Relaxed structures from a DFT study of Zn on Al's site at the intrinsic stacking fault on (111) in AlAs (F-43m)

They can include metastable forms and reference structures, such as a clean host or a free molecule. Learned potentials proposed many of the starting structures, and made any amorphous part.

A guest at one site (Al95As96Zn, charge -1), relaxed in r2SCAN:
192
Lattice="12.0466 -6.9551 0 0 13.9102 0 0 0 26.2534" pbc="T T T"
As 6.023 -3.478 2.445
As 10.04 -3.478 2.448
As 0 0 2.447
As 4.015 0 2.447
As 8.031 0 2.445
As 2.008 3.477 2.447
As 6.022 3.477 2.448
As 10.039 3.478 2.445
As 0 6.955 2.445
As 4.016 6.955 2.445
As 8.031 6.955 2.445
As 2.008 10.434 2.448
Al 8.031 -4.636 3.269
Al 2.008 -1.158 3.273
Al 6.023 -1.159 3.27
Al 10.038 -1.159 3.269
Al 0.001 2.318 3.273
Al 4.015 2.318 3.273
Al 8.032 2.319 3.269
Al 2.008 5.796 3.27
Al 6.024 5.796 3.269
Al 10.039 5.796 3.27
Al 0 9.273 3.269
Al 4.015 9.273 3.269
As 8.03 -4.636 5.724
As 2.008 -1.157 5.728
As 6.022 -1.159 5.726
As 10.038 -1.159 5.725
As 0.002 2.317 5.728
As 4.013 2.317 5.728
As 8.032 2.319 5.724
As 2.008 5.795 5.726
As 6.024 5.796 5.725
As 10.04 5.796 5.726
As 0 9.272 5.724
As 4.015 9.272 5.725
Al 10.039 1.159 6.55
Al 6.023 8.114 6.55
Al 10.039 -5.794 6.551
Al 8.03 -2.318 6.551
Al 12.045 -2.319 6.552
Al 2.008 1.159 6.57
Al 6.024 1.161 6.552
Al 4.017 4.636 6.552
Al 8.032 4.637 6.551
Al 2.008 8.113 6.551
Al 0.001 11.591 6.551
Al 4.014 11.591 6.552
As 10.04 -5.796 9.001
As 4.015 -2.317 9.002
As 8.031 -2.319 9.005
As 2.008 1.159 9.017
As 6.022 1.159 9.002
As 10.039 1.159 9.003
As 0.001 4.636 9.002
As 4.015 4.636 9.002
As 8.031 4.636 9.005
As 2.008 8.115 9.005
As 6.023 8.114 9.003
As 0 11.593 9.001
Al 6.021 -3.477 9.834
Al 10.041 -3.479 9.836
Al 8.029 0.002 9.834
Al 6.021 3.476 9.836
Al 10.041 3.478 9.833
Al -0.001 6.953 9.834
Al 4.016 6.953 9.834
Al 8.033 6.957 9.834
Al 2.008 10.435 9.836
Al 4.019 -0.002 9.86
Al 2.008 3.482 9.86
Al 12.043 6.953 9.86
As 10.048 -3.483 12.299
As 0.006 0.003 12.296
As 4.01 0.003 12.296
As 8.038 -0.001 12.297
As 12.044 0.006 12.297
As 2.008 3.471 12.296
As 6.014 3.472 12.299
As 10.034 3.472 12.296
As 4.018 6.962 12.297
As 8.024 6.954 12.296
As 2.008 10.444 12.299
As 6.028 10.427 12.297
Al 4.025 -2.29 13.101
Al 8.039 -2.323 13.109
Al 6.004 1.136 13.101
Zn 2.008 1.159 13.132
Al 10.039 1.159 13.115
Al 0.029 4.631 13.101
Al 3.986 4.631 13.101
Al 8.023 4.632 13.109
Al 12.036 4.665 13.1
Al 2.008 8.123 13.109
Al 6.023 8.114 13.115
Al 10.058 8.091 13.1
As 10.046 -5.801 15.578
As 4.016 -2.31 15.578
As 8.033 -2.319 15.581
As 2.008 1.159 15.59
As 6.016 1.154 15.578
As 10.039 1.159 15.586
As 0.008 4.633 15.578
As 4.008 4.633 15.578
As 8.03 4.636 15.581
As 2.008 8.116 15.581
As 6.023 8.114 15.586
As 0 11.601 15.578
Al 6.018 -3.473 16.392
Al 10.045 -3.481 16.386
Al 0.025 0.015 16.401
Al 3.991 0.015 16.402
Al 8.024 0.002 16.392
Al 2.008 3.449 16.402
Al 6.017 3.474 16.386
Al 10.045 3.483 16.392
Al 0.002 6.948 16.392
Al 4.014 6.948 16.392
Al 8.038 6.958 16.392
Al 2.008 10.44 16.386
As 6.025 -3.477 18.859
As 10.042 -3.479 18.855
As 4.022 -0.003 18.869
As 8.032 -0.002 18.859
As 2.008 3.485 18.869
As 6.021 3.476 18.855
As 10.037 3.478 18.859
As 0.001 6.956 18.859
As 4.014 6.956 18.859
As 8.031 6.953 18.859
As 12.041 6.952 18.869
As 2.008 10.436 18.855
Al 8.034 -4.637 19.672
Al 2.008 -1.156 19.677
Al 6.025 -1.16 19.681
Al 10.041 -1.161 19.672
Al 0.003 2.317 19.677
Al 4.013 2.317 19.677
Al 8.029 2.318 19.672
Al 2.008 5.798 19.681
Al 6.022 5.794 19.672
Al 10.038 5.795 19.681
Al 0.001 9.276 19.672
Al 4.015 9.276 19.672
As 8.032 -4.637 22.138
As 2.008 -1.16 22.142
As 6.026 -1.161 22.145
As 10.04 -1.16 22.138
As -0.001 2.319 22.142
As 4.016 2.319 22.142
As 8.03 2.318 22.138
As 2.008 5.799 22.145
As 6.023 5.795 22.138
As 10.036 5.794 22.144
As 0 9.274 22.138
As 4.016 9.274 22.138
Al 10.039 -5.796 22.959
Al 4.016 -2.318 22.959
Al 8.034 -2.32 22.96
Al 2.008 1.159 22.959
Al 6.023 1.159 22.959
Al 10.039 1.159 22.956
Al 0.001 4.637 22.959
Al 4.015 4.637 22.959
Al 8.029 4.635 22.96
Al 2.008 8.117 22.96
Al 6.023 8.114 22.956
Al 0 11.592 22.959
As 10.039 -5.796 25.421
As 4.016 -2.318 25.421
As 8.033 -2.319 25.421
As 2.008 1.159 25.421
As 6.024 1.159 25.421
As 10.039 1.159 25.418
As 0 4.637 25.421
As 4.016 4.637 25.421
As 8.03 4.636 25.421
As 2.008 8.116 25.421
As 6.023 8.114 25.418
As 0 11.592 25.421
Al 6.024 -3.478 26.24
Al 10.04 -3.478 26.243
Al 0 0 26.242
Al 4.016 0 26.242
Al 8.032 0 26.241
Al 2.008 3.478 26.242
Al 6.022 3.477 26.243
Al 10.039 3.477 26.24
Al 0 6.955 26.24
Al 4.016 6.956 26.241
Al 8.031 6.955 26.24
Al 2.008 10.434 26.243

A guest at one site (Al95As96Zn, charge -1), relaxed in r2SCAN:
192
Lattice="12.0466 -6.9551 0 0 13.9102 0 0 0 26.2534" pbc="T T T"
As 6.02 -3.476 2.445
As 10.04 -3.48 2.448
As 0 0 2.45
As 4.014 0 2.448
As 8.031 0 2.449
As 2.007 3.476 2.448
As 6.027 3.479 2.445
As 10.04 3.479 2.448
As 0 6.951 2.445
As 4.016 6.955 2.449
As 8.033 6.955 2.448
As 2.007 10.434 2.448
Al 8.028 -4.635 3.269
Al 2.007 -1.158 3.282
Al 6.021 -1.158 3.274
Al 10.039 -1.162 3.274
Al 0 2.317 3.282
Al 4.02 2.32 3.27
Al 8.034 2.319 3.273
Al 2.008 5.793 3.274
Al 6.026 5.797 3.274
Al 10.041 5.797 3.282
Al 0 9.269 3.269
Al 4.014 9.275 3.274
As 8.028 -4.635 5.719
As 2.001 -1.155 5.733
As 6.02 -1.157 5.728
As 10.039 -1.164 5.728
As 0 2.31 5.733
As 4.019 2.32 5.719
As 8.035 2.32 5.728
As 2.008 5.791 5.728
As 6.027 5.798 5.728
As 10.046 5.8 5.733
As 0 9.27 5.719
As 4.012 9.276 5.728
Al 8.027 -2.32 6.549
Al 6.025 1.164 6.549
Al 10.043 1.156 6.549
Al 4.021 4.635 6.549
Al 2.004 8.111 6.549
Al 6.023 8.119 6.549
Al 10.03 -5.791 6.577
Al 4.007 -2.313 6.554
Al 2.017 1.164 6.577
Al 0 4.626 6.554
Al 8.04 4.642 6.554
Al 0 11.581 6.577
As 10.044 -5.799 9.005
As 4.006 -2.313 9.009
As 8.026 -2.314 9.004
As 2.003 1.156 9.005
As 6.03 1.161 9.004
As 10.038 1.152 9.004
As 0 4.626 9.009
As 4.021 4.641 9.004
As 8.041 4.642 9.009
As 2.009 8.108 9.004
As 6.017 8.116 9.004
As 0 11.597 9.004
Al 6.015 -3.473 9.819
Al 10.029 -3.505 9.81
Zn 0 0 9.827
Al 3.997 0.023 9.81
Al 8.032 0 9.821
Al 2.018 3.45 9.81
Al 6.032 3.482 9.819
Al 10.068 3.483 9.81
Al 0 6.945 9.819
Al 4.016 6.955 9.821
Al 8.05 6.978 9.81
Al 1.979 10.438 9.81
As 6.022 -3.477 12.291
As 10.039 -3.486 12.288
As 0 0 12.291
As 4.008 0.004 12.288
As 8.031 0 12.293
As 2.008 3.469 12.288
As 6.025 3.478 12.291
As 10.047 3.481 12.288
As 0 6.954 12.291
As 4.016 6.955 12.293
As 8.039 6.959 12.288
As 2 10.437 12.288
Al 10.066 -5.812 13.115
Al 4.01 -2.315 13.103
Al 8.037 -2.323 13.107
Al 1.981 1.144 13.116
Al 6.017 1.156 13.107
Al 10.04 1.167 13.107
Al 0 4.63 13.103
Al 4.009 4.632 13.107
Al 8.037 4.64 13.103
Al 2.007 8.122 13.107
Al 6.03 8.111 13.107
Al 0 11.622 13.116
As 10.035 -5.794 15.591
As 4.014 -2.318 15.579
As 8.031 -2.319 15.582
As 2.013 1.162 15.591
As 6.024 1.159 15.582
As 10.039 1.159 15.582
As 0 4.635 15.579
As 4.016 4.637 15.582
As 8.033 4.638 15.579
As 2.008 8.114 15.581
As 6.024 8.114 15.582
As 0 11.587 15.591
Al 6.022 -3.477 16.395
Al 10.039 -3.478 16.4
Al 0.001 0 16.394
Al 4.016 0.001 16.4
Al 8.032 0 16.396
Al 2.009 3.477 16.4
Al 6.026 3.479 16.395
Al 10.04 3.477 16.4
Al 0 6.953 16.395
Al 4.016 6.955 16.396
Al 8.032 6.956 16.4
Al 2.008 10.432 16.4
As 6.024 -3.478 18.86
As 10.04 -3.476 18.864
As 0 0 18.861
As 4.017 -0.001 18.864
As 8.031 0 18.86
As 2.008 3.479 18.864
As 6.023 3.477 18.86
As 10.037 3.477 18.864
As 0 6.955 18.86
As 4.016 6.955 18.86
As 8.03 6.954 18.864
As 2.01 10.432 18.864
Al 8.032 -4.637 19.679
Al 2.007 -1.159 19.68
Al 6.025 -1.16 19.681
Al 10.039 -1.158 19.681
Al 0 2.317 19.68
Al 4.016 2.318 19.679
Al 8.03 2.318 19.681
Al 2.008 5.797 19.681
Al 6.023 5.795 19.681
Al 10.04 5.796 19.68
Al 0 9.274 19.679
Al 4.017 9.273 19.681
As 8.031 -4.637 22.142
As 2.008 -1.159 22.141
As 6.025 -1.16 22.142
As 10.039 -1.158 22.142
As 0 2.318 22.141
As 4.016 2.318 22.142
As 8.031 2.318 22.142
As 2.008 5.797 22.142
As 6.023 5.795 22.142
As 10.039 5.796 22.141
As 0 9.273 22.142
As 4.017 9.273 22.142
Al 10.04 -5.796 22.963
Al 4.016 -2.318 22.962
Al 8.032 -2.319 22.964
Al 2.008 1.159 22.963
Al 6.023 1.159 22.964
Al 10.039 1.16 22.964
Al 0 4.636 22.962
Al 4.015 4.636 22.964
Al 8.032 4.637 22.962
Al 2.008 8.115 22.964
Al 6.024 8.114 22.964
Al 0 11.592 22.963
As 10.04 -5.796 25.422
As 4.015 -2.318 25.42
As 8.032 -2.319 25.422
As 2.008 1.159 25.422
As 6.023 1.159 25.422
As 10.039 1.159 25.422
As 0 4.635 25.42
As 4.016 4.636 25.422
As 8.032 4.637 25.42
As 2.008 8.114 25.422
As 6.024 8.114 25.422
As 0 11.592 25.422
Al 6.022 -3.477 26.244
Al 10.04 -3.478 26.246
Al 0 0 26.248
Al 4.015 0 26.246
Al 8.032 0 26.246
Al 2.008 3.477 26.246
Al 6.025 3.478 26.244
Al 10.039 3.478 26.246
Al 0 6.953 26.244
Al 4.016 6.955 26.246
Al 8.032 6.955 26.246
Al 2.008 10.433 26.246

A guest at one site (Al95As96Zn, charge -1), relaxed in r2SCAN:
192
Lattice="12.0466 -6.9551 0 0 13.9102 0 0 0 26.2534" pbc="T T T"
As 6.025 -3.479 2.446
As 10.039 -3.478 2.446
As 0 0 2.446
As 4.016 0 2.446
As 8.031 0 2.443
As 2.008 3.478 2.446
As 6.022 3.477 2.446
As 10.039 3.477 2.446
As 0 6.957 2.446
As 4.016 6.955 2.443
As 8.031 6.955 2.446
As 2.008 10.432 2.446
Al 8.032 -4.637 3.268
Al 2.008 -1.159 3.267
Al 6.024 -1.159 3.266
Al 10.039 -1.159 3.266
Al 0 2.318 3.267
Al 4.015 2.318 3.268
Al 8.031 2.318 3.266
Al 2.008 5.796 3.266
Al 6.023 5.796 3.266
Al 10.039 5.796 3.267
Al 0 9.274 3.268
Al 4.016 9.273 3.266
As 8.032 -4.638 5.726
As 2.008 -1.159 5.725
As 6.024 -1.159 5.724
As 10.039 -1.159 5.724
As 0 2.318 5.725
As 4.015 2.318 5.726
As 8.032 2.318 5.724
As 2.008 5.796 5.724
As 6.024 5.796 5.724
As 10.04 5.796 5.725
As 0 9.274 5.726
As 4.016 9.273 5.724
Al 4.016 -2.319 6.548
Al 8.031 -2.319 6.548
Al 6.024 1.159 6.548
Al 10.04 1.159 6.548
Al 0 4.637 6.548
Al 4.016 4.637 6.548
Al 8.031 4.637 6.548
Al 2.008 8.114 6.548
Al 6.024 8.114 6.548
Al 10.04 -5.797 6.552
Al 2.007 1.159 6.552
Al 0 11.593 6.552
As 10.041 -5.797 9.006
As 4.016 -2.319 9.002
As 8.031 -2.319 9.003
As 2.006 1.158 9.006
As 6.024 1.159 9.003
As 10.039 1.159 9.003
As 0 4.637 9.002
As 4.016 4.637 9.003
As 8.032 4.637 9.002
As 2.008 8.114 9.003
As 6.024 8.114 9.003
As 0 11.594 9.006
Al 6.023 -3.477 9.835
Al 10.039 -3.478 9.836
Al 4.016 0 9.835
Al 8.032 0 9.834
Al 2.008 3.478 9.836
Al 6.024 3.478 9.835
Al 10.039 3.477 9.835
Al 0 6.954 9.835
Al 4.016 6.955 9.834
Al 8.032 6.955 9.835
Al 2.008 10.432 9.835
Al 0.001 0 9.853
As 6.023 -3.478 12.297
As 10.039 -3.479 12.293
As 0 0 12.309
As 4.015 0 12.293
As 8.031 0 12.295
As 2.008 3.476 12.293
As 6.024 3.477 12.297
As 10.04 3.478 12.293
As 0 6.955 12.297
As 4.016 6.955 12.295
As 8.032 6.955 12.293
As 2.007 10.433 12.293
Al 4.013 -2.317 13.127
Al 8.034 -2.32 13.126
Al 6.022 1.157 13.126
Al 10.039 1.161 13.126
Al 0 4.634 13.127
Al 4.013 4.636 13.126
Al 8.034 4.638 13.127
Al 2.008 8.116 13.126
Al 6.025 8.112 13.126
Al 10.035 -5.794 13.152
Al 2.012 1.161 13.152
Al 0 11.587 13.152
As 10.045 -5.8 15.588
As 4.007 -2.313 15.59
As 8.027 -2.314 15.589
As 2.003 1.156 15.588
As 6.03 1.16 15.589
As 10.037 1.153 15.589
As 0 4.626 15.59
As 4.02 4.642 15.589
As 8.041 4.642 15.59
As 2.01 8.108 15.589
As 6.017 8.115 15.589
As 0 11.598 15.588
Al 6.015 -3.473 16.395
Al 10.03 -3.506 16.386
Zn 0.001 0 16.415
Al 3.997 0.022 16.386
Al 8.032 0 16.4
Al 2.018 3.45 16.386
Al 6.032 3.482 16.395
Al 10.068 3.483 16.386
Al 0 6.945 16.395
Al 4.016 6.955 16.4
Al 8.051 6.977 16.386
Al 1.979 10.438 16.386
As 6.024 -3.478 18.859
As 10.045 -3.482 18.856
As 0 0 18.866
As 4.009 -0.003 18.856
As 8.032 0 18.863
As 2.002 3.473 18.856
As 6.023 3.477 18.859
As 10.04 3.485 18.856
As 0 6.955 18.859
As 4.016 6.955 18.863
As 8.039 6.952 18.856
As 2.007 10.44 18.856
Al 8.037 -4.64 19.668
Al 6.016 -1.156 19.67
Al 10.041 -1.167 19.67
Al 1.983 -1.144 19.678
Al 0.001 2.289 19.678
Al 4.01 2.315 19.668
Al 8.038 2.323 19.67
Al 2.007 5.788 19.67
Al 6.031 5.799 19.67
Al 10.065 5.811 19.678
Al 0 9.28 19.668
Al 4.01 9.278 19.67
As 8.033 -4.638 22.136
As 2.014 -1.163 22.147
As 6.024 -1.161 22.137
As 10.04 -1.159 22.137
As 0 2.325 22.147
As 4.014 2.317 22.136
As 8.03 2.319 22.137
As 2.007 5.797 22.137
As 6.024 5.794 22.137
As 10.033 5.792 22.147
As 0 9.276 22.136
As 4.017 9.274 22.137
Al 10.042 -5.798 22.955
Al 4.017 -2.319 22.96
Al 8.033 -2.32 22.952
Al 2.005 1.157 22.955
Al 6.022 1.159 22.952
Al 10.04 1.161 22.952
Al 0.001 4.638 22.96
Al 4.015 4.635 22.952
Al 8.03 4.636 22.96
Al 2.008 8.116 22.952
Al 6.025 8.114 22.952
Al 0 11.595 22.955
As 10.039 -5.796 25.42
As 4.019 -2.32 25.423
As 8.032 -2.319 25.417
As 2.009 1.159 25.42
As 6.023 1.159 25.417
As 10.039 1.16 25.417
As 0 4.64 25.423
As 4.015 4.636 25.417
As 8.029 4.635 25.423
As 2.008 8.115 25.417
As 6.024 8.114 25.417
As 0 11.591 25.42
Al 6.026 -3.479 26.239
Al 10.04 -3.478 26.238
Al 0 0 26.237
Al 4.016 0 26.238
Al 8.032 0 26.235
Al 2.008 3.478 26.238
Al 6.021 3.476 26.239
Al 10.039 3.478 26.238
Al 0 6.958 26.239
Al 4.016 6.955 26.235
Al 8.032 6.955 26.238
Al 2.009 10.433 26.238

A guest at one site (Al95As96Zn, charge -1), relaxed in r2SCAN:
192
Lattice="12.0466 -6.9551 0 0 13.9102 0 0 0 26.2534" pbc="T T T"
As 6.025 -3.477 2.441
As 10.041 -3.479 2.44
As 4.022 -0.003 2.449
As 8.032 -0.001 2.441
As 2.008 3.484 2.449
As 6.022 3.476 2.44
As 10.038 3.478 2.441
As 0.001 6.956 2.441
As 4.015 6.956 2.441
As 8.031 6.954 2.441
As 12.041 6.952 2.449
As 2.008 10.435 2.44
Al 8.033 -4.637 3.256
Al 2.008 -1.155 3.258
Al 6.025 -1.16 3.263
Al 10.04 -1.16 3.256
Al 0.004 2.316 3.258
Al 4.013 2.317 3.258
Al 8.03 2.318 3.256
Al 2.008 5.797 3.262
Al 6.023 5.795 3.256
Al 10.039 5.795 3.262
Al 0.001 9.275 3.256
Al 4.016 9.275 3.256
As 8.032 -4.637 5.721
As 2.008 -1.16 5.724
As 6.026 -1.161 5.726
As 10.04 -1.16 5.721
As 0 2.319 5.723
As 4.016 2.319 5.724
As 8.031 2.318 5.721
As 2.008 5.799 5.726
As 6.023 5.796 5.721
As 10.037 5.794 5.726
As 0 9.274 5.721
As 4.016 9.274 5.721
Al 10.04 -5.796 6.541
Al 4.016 -2.318 6.541
Al 8.034 -2.32 6.542
Al 2.008 1.159 6.541
Al 6.024 1.159 6.541
Al 10.039 1.159 6.539
Al 0.001 4.637 6.541
Al 4.016 4.637 6.541
Al 8.03 4.636 6.542
Al 2.008 8.117 6.542
Al 6.024 8.114 6.539
Al 0 11.592 6.541
As 10.039 -5.796 9.002
As 4.016 -2.319 9.002
As 8.033 -2.319 9.002
As 2.008 1.159 9.002
As 6.024 1.159 9.002
As 10.039 1.159 9
As 0 4.637 9.002
As 4.016 4.637 9.002
As 8.03 4.636 9.002
As 2.008 8.116 9.002
As 6.024 8.114 9
As 0 11.592 9.002
Al 6.024 -3.478 9.829
Al 10.04 -3.478 9.831
Al 0.001 0 9.829
Al 4.016 0 9.829
Al 8.032 0 9.829
Al 2.008 3.478 9.829
Al 6.023 3.477 9.831
Al 10.039 3.477 9.829
Al 0 6.955 9.829
Al 4.016 6.955 9.829
Al 8.031 6.955 9.829
Al 2.008 10.433 9.831
As 6.023 -3.478 12.294
As 10.039 -3.478 12.296
As 0.001 0 12.295
As 4.015 0 12.295
As 8.031 0.001 12.294
As 2.008 3.477 12.295
As 6.024 3.478 12.296
As 10.04 3.477 12.294
As 0 6.955 12.294
As 4.017 6.955 12.294
As 8.031 6.956 12.294
As 2.008 10.432 12.296
Al 10.04 -5.796 13.125
Al 4.016 -2.318 13.126
Al 8.03 -2.318 13.123
Al 2.008 1.159 13.127
Al 6.023 1.159 13.126
Al 10.039 1.159 13.125
Al 0.001 4.636 13.126
Al 4.015 4.636 13.126
Al 8.033 4.637 13.123
Al 2.008 8.113 13.123
Al 6.024 8.114 13.125
Al 0 11.592 13.126
As 10.041 -5.796 15.588
As 4.015 -2.317 15.588
As 8.028 -2.316 15.585
As 2.008 1.159 15.59
As 6.022 1.16 15.588
As 10.039 1.159 15.589
As 0.001 4.635 15.588
As 4.015 4.635 15.588
As 8.035 4.639 15.585
As 2.008 8.11 15.585
As 6.024 8.114 15.589
As 0.002 11.593 15.588
Al 6.021 -3.476 16.413
Al 10.035 -3.475 16.409
Al 0.002 0.001 16.422
Al 4.015 0.001 16.422
Al 8.029 0.002 16.413
Al 2.008 3.476 16.422
Al 6.028 3.48 16.409
Al 10.042 3.479 16.413
Al 0 6.953 16.413
Al 4.016 6.952 16.413
Al 8.034 6.957 16.413
Al 2.008 10.428 16.409
As 6.02 -3.475 18.867
As 10.036 -3.476 18.858
As 0.007 0.004 18.872
As 4.009 0.004 18.872
As 8.028 0.002 18.867
As 2.008 3.469 18.872
As 6.027 3.479 18.858
As 10.043 3.48 18.867
As 0 6.951 18.867
As 4.016 6.951 18.867
As 8.035 6.957 18.867
As 2.008 10.429 18.858
Al 8.031 -4.632 19.688
Al 12.038 -4.631 19.716
Al 6.015 -1.154 19.692
Al 10.035 -1.161 19.688
Al 4.025 2.324 19.716
Al 8.033 2.323 19.688
Al 2.008 5.786 19.692
Al 6.029 5.794 19.688
Al 10.048 5.801 19.692
Al 0.004 9.27 19.688
Al 4.012 9.27 19.688
Al 2.008 12.74 19.716
As 8.025 -4.634 22.144
As 2.008 -1.153 22.144
As 6.014 -1.154 22.148
As 10.034 -1.155 22.144
As 0.006 2.315 22.144
As 4.011 2.316 22.144
As 8.038 2.321 22.144
As 2.008 5.785 22.147
As 6.029 5.8 22.144
As 10.049 5.801 22.147
As -0.001 9.267 22.144
As 4.017 9.267 22.144
Al 10.058 -5.774 22.943
Al 12.037 -2.346 22.943
Al 6.005 1.182 22.943
Al 4.026 4.609 22.943
Al 0.029 11.597 22.943
Al 3.987 11.597 22.943
Al 8.023 -2.313 22.952
Zn 2.008 1.159 22.959
Al 10.039 1.159 22.955
Al 8.041 4.642 22.952
Al 2.008 8.104 22.952
Al 6.024 8.114 22.955
As 10.046 -5.799 25.413
As 4.015 -2.311 25.413
As 8.032 -2.319 25.417
As 2.008 1.159 25.415
As 6.017 1.156 25.413
As 10.039 1.159 25.419
As 0.006 4.632 25.413
As 4.01 4.632 25.413
As 8.031 4.637 25.417
As 2.008 8.115 25.417
As 6.024 8.114 25.419
As 0.001 11.599 25.413
Al 6.017 -3.473 26.227
Al 10.045 -3.481 26.225
Al 0.028 0.016 26.233
Al 3.989 0.016 26.233
Al 8.024 0.003 26.227
Al 2.008 3.446 26.233
Al 6.018 3.474 26.225
Al 10.046 3.482 26.227
Al 0.001 6.947 26.227
Al 4.015 6.947 26.227
Al 8.039 6.958 26.227
Al 2.008 10.439 26.225

A guest at one site (Al95As96Zn, charge -1), relaxed in r2SCAN:
192
Lattice="12.0466 -6.9551 0 0 13.9102 0 0 0 26.2534" pbc="T T T"
As 6.024 -3.477 2.443
As 10.045 -3.482 2.439
As 0 0.001 2.44
As 4.008 -0.002 2.439
As 8.031 0.001 2.445
As 2.002 3.474 2.439
As 6.023 3.478 2.443
As 10.04 3.486 2.439
As 0 6.956 2.443
As 4.015 6.956 2.445
As 8.038 6.953 2.439
As 2.007 10.441 2.439
Al 8.037 -4.639 3.25
Al 6.016 -1.155 3.252
Al 10.04 -1.167 3.252
Al 1.981 -1.143 3.258
Al 0 2.288 3.258
Al 4.01 2.316 3.251
Al 8.038 2.324 3.252
Al 2.007 5.789 3.252
Al 6.031 5.8 3.252
Al 10.066 5.812 3.258
Al 0 9.281 3.251
Al 4.009 9.279 3.252
As 8.033 -4.637 5.719
As 2.013 -1.162 5.728
As 6.023 -1.16 5.72
As 10.04 -1.158 5.72
As 0 2.325 5.728
As 4.014 2.318 5.719
As 8.03 2.319 5.72
As 2.007 5.797 5.72
As 6.023 5.795 5.72
As 10.033 5.793 5.728
As 0 9.276 5.719
As 4.017 9.275 5.72
Al 10.042 -5.797 6.537
Al 4.016 -2.318 6.541
Al 8.032 -2.319 6.534
Al 2.005 1.158 6.537
Al 6.022 1.16 6.534
Al 10.039 1.161 6.534
Al 0 4.638 6.541
Al 4.015 4.636 6.534
Al 8.03 4.637 6.541
Al 2.007 8.116 6.534
Al 6.025 8.115 6.534
Al 0 11.596 6.537
As 10.038 -5.795 9.001
As 4.018 -2.319 9.004
As 8.032 -2.318 8.999
As 2.008 1.16 9.001
As 6.023 1.159 8.999
As 10.039 1.16 8.999
As 0 4.64 9.004
As 4.015 4.637 8.999
As 8.028 4.636 9.004
As 2.008 8.115 8.999
As 6.024 8.115 8.999
As 0 11.592 9.001
Al 6.025 -3.478 9.827
Al 10.039 -3.477 9.825
Al 0 0.001 9.825
Al 4.016 0 9.825
Al 8.031 0.001 9.824
Al 2.008 3.478 9.826
Al 6.021 3.477 9.827
Al 10.039 3.478 9.826
Al 0 6.958 9.827
Al 4.016 6.956 9.824
Al 8.031 6.956 9.826
Al 2.008 10.434 9.826
As 6.024 -3.478 12.295
As 10.038 -3.477 12.294
As 0 0.001 12.294
As 4.016 0.001 12.294
As 8.031 0.001 12.293
As 2.008 3.478 12.294
As 6.022 3.478 12.295
As 10.039 3.478 12.294
As 0 6.957 12.295
As 4.015 6.956 12.293
As 8.031 6.956 12.294
As 2.008 10.433 12.294
Al 10.039 -5.795 13.122
Al 4.015 -2.318 13.12
Al 8.031 -2.317 13.122
Al 2.007 1.16 13.122
Al 6.023 1.159 13.122
Al 10.038 1.16 13.122
Al 0 4.637 13.12
Al 4.015 4.638 13.122
Al 8.031 4.637 13.12
Al 2.008 8.115 13.122
Al 6.023 8.114 13.122
Al 0 11.593 13.122
As 10.039 -5.795 15.587
As 4.014 -2.317 15.585
As 8.031 -2.318 15.588
As 2.007 1.16 15.587
As 6.023 1.16 15.588
As 10.039 1.16 15.588
As 0 4.636 15.585
As 4.015 4.638 15.588
As 8.032 4.638 15.585
As 2.008 8.115 15.588
As 6.023 8.115 15.588
As 0 11.593 15.587
Al 6.022 -3.476 16.409
Al 10.039 -3.477 16.411
Al 0 0.001 16.413
Al 4.015 0.001 16.411
Al 8.031 0.001 16.412
Al 2.007 3.478 16.411
Al 6.025 3.479 16.409
Al 10.039 3.479 16.411
Al 0 6.954 16.409
Al 4.016 6.956 16.412
Al 8.032 6.956 16.411
Al 2.008 10.434 16.411
As 6.02 -3.475 18.863
As 10.04 -3.479 18.866
As 0 0.001 18.868
As 4.013 0.001 18.866
As 8.031 0.001 18.867
As 2.007 3.476 18.866
As 6.027 3.48 18.863
As 10.04 3.48 18.866
As 0 6.952 18.863
As 4.015 6.956 18.867
As 8.033 6.956 18.866
As 2.006 10.435 18.866
Al 8.027 -4.634 19.687
Al 2.006 -1.158 19.7
Al 6.021 -1.157 19.691
Al 10.039 -1.161 19.691
Al 0 2.317 19.7
Al 4.019 2.321 19.687
Al 8.033 2.32 19.691
Al 2.008 5.794 19.691
Al 6.026 5.798 19.691
Al 10.04 5.797 19.7
Al 0 9.27 19.687
Al 4.013 9.275 19.691
As 8.028 -4.634 22.136
As 6.019 -1.156 22.146
As 10.039 -1.163 22.146
As 4.019 2.321 22.136
As 8.035 2.321 22.146
As 2.008 5.792 22.146
As 6.027 5.799 22.146
As 0 9.27 22.136
As 4.012 9.276 22.146
As 2.001 -1.155 22.151
As 0 2.311 22.151
As 10.046 5.801 22.151
Al 10.03 -5.79 22.994
Al 4.007 -2.313 22.971
Al 8.026 -2.319 22.967
Al 2.017 1.165 22.994
Al 6.024 1.165 22.967
Al 10.043 1.157 22.967
Al 0 4.627 22.971
Al 4.02 4.636 22.967
Al 8.04 4.643 22.971
Al 2.004 8.112 22.967
Al 6.022 8.12 22.967
Al 0 11.582 22.994
As 10.044 -5.798 25.423
As 4.006 -2.312 25.426
As 8.026 -2.314 25.423
As 2.003 1.157 25.423
As 6.03 1.162 25.423
As 10.038 1.153 25.423
As 0 4.626 25.426
As 4.021 4.642 25.423
As 8.041 4.643 25.426
As 2.009 8.108 25.423
As 6.017 8.117 25.423
As 0 11.598 25.423
Al 6.014 -3.472 26.231
Al 10.029 -3.504 26.222
Zn 0 0.001 26.237
Al 3.997 0.023 26.222
Al 8.031 0.001 26.234
Al 2.018 3.451 26.222
Al 6.032 3.483 26.231
Al 10.068 3.483 26.222
Al 0 6.945 26.231
Al 4.016 6.956 26.234
Al 8.05 6.978 26.222
Al 1.979 10.438 26.222
